Relaxed structures from a DFT study of gaseous IrClBr; name: bromochloroiridium

They can include metastable forms and fragments. An ion may have rearranged or come apart. Learned potentials proposed many of the starting structures.

The neutral form of IrClBr (1 Br, 1 Cl and 1 Ir atoms, quartet), relaxed in ωB97X-D3(BJ):
3
pbc="F F F"
Ir -0.033 0.005 0.022
Cl -1.853 0.515 1.135
Br 1.886 -0.521 -1.157

The cation of IrClBr (1 Br, 1 Cl and 1 Ir atoms, charge +1, quintet), relaxed in ωB97X-D3(BJ):
3
pbc="F F F"
Ir -0.074 -0.11 0.011
Cl -1.796 0.576 1.128
Br 1.869 -0.465 -1.139

The anion of IrClBr (1 Br, 1 Cl and 1 Ir atoms, charge -1, triplet), relaxed in ωB97X-D3(BJ):
3
pbc="F F F"
Ir -0.034 0.01 0.023
Cl -1.942 0.52 1.148
Br 1.976 -0.531 -1.171
